Relaxed crystal structures

CsCrS2 (P-1), relaxed in r2SCAN:
{"group": "P-1", "cell": {"a": 5.758, "b": 7.178, "c": 7.28, "alpha": 117.56, "beta": 104.04, "gamma": 98.36}, "sites": [["Cs", "2i", 0.2324, 0.1527, 0.3543], ["Cr", "2i", 0.2533, 0.5018, 0.997], ["S", "2i", 0.1091, 0.6001, 0.2799], ["S", "2i", 0.4278, 0.2276, 0.9373]]}

Na2CrMoS4 (P2/m), relaxed in r2SCAN:
{"group": "P2/m", "cell": {"a": 6.293, "b": 3.568, "c": 6.842, "beta": 107.25}, "sites": [["Na", "1a", 0, 0, 0], ["Na", "1e", 0.5, 0.5, 0], ["Cr", "1f", 0, 0.5, 0.5], ["Mo", "1g", 0.5, 0, 0.5], ["S", "2m", 0.2282, 0, 0.7041], ["S", "2n", 0.255, 0.5, 0.2899]]}

Li2CrMoS4 (P2/m), relaxed in r2SCAN:
{"group": "P2/m", "cell": {"a": 6.105, "b": 3.462, "c": 6.129, "beta": 90.63}, "sites": [["Li", "1a", 0, 0, 0], ["Li", "1f", 0, 0.5, 0.5], ["Cr", "1d", 0.5, 0, 0], ["Mo", "1h", 0.5, 0.5, 0.5], ["S", "2m", 0.2652, 0, 0.6753], ["S", "2n", 0.2744, 0.5, 0.1603]]}

Li2CrMoS4 (P2/m), relaxed in r2SCAN:
{"group": "P2/m", "cell": {"a": 6.029, "b": 3.57, "c": 6.202, "beta": 90.18}, "sites": [["Li", "1a", 0, 0, 0], ["Li", "1f", 0, 0.5, 0.5], ["Cr", "1d", 0.5, 0, 0], ["Mo", "1h", 0.5, 0.5, 0.5], ["S", "2m", 0.2698, 0, 0.6736], ["S", "2n", 0.2768, 0.5, 0.1597]]}

Na2CrMoS4 (P2/c), relaxed in r2SCAN:
{"group": "P2/c", "cell": {"a": 13.33, "b": 3.57, "c": 6.188, "beta": 99.17}, "sites": [["Na", "4g", 0.2458, 0.2341, 0.0003], ["Cr", "2e", 0, 0.2452, 0.25], ["Mo", "2f", 0.5, 0.7942, 0.25], ["S", "4g", 0.0993, 0.2552, 0.6168], ["S", "4g", 0.3916, 0.2816, 0.3826]]}

Na2CrMoS4 (R-3m), relaxed in r2SCAN:
{"group": "R-3m", "cell": {"a": 3.658, "c": 38.692}, "sites": [["Cr", "3a", 0, 0, 0], ["Mo", "3b", 0, 0, 0.5], ["Na", "6c", 0, 0, 0.2514], ["S", "6c", 0, 0, 0.3661], ["S", "6c", 0, 0, 0.1311]]}

Cs2CrMoS4 (C2), relaxed in r2SCAN:
{"group": "C2", "cell": {"a": 7.682, "b": 12.453, "c": 5.601, "beta": 111.12}, "sites": [["Cr", "2a", 0, 0.997, 0], ["Mo", "2b", 0, 0.0001, 0.5], ["Cs", "2a", 0, 0.3485, 0], ["Cs", "2b", 0, 0.6463, 0.5], ["S", "4c", 0.1861, 0.1017, 0.83], ["S", "4c", 0.8147, 0.8954, 0.6396]]}
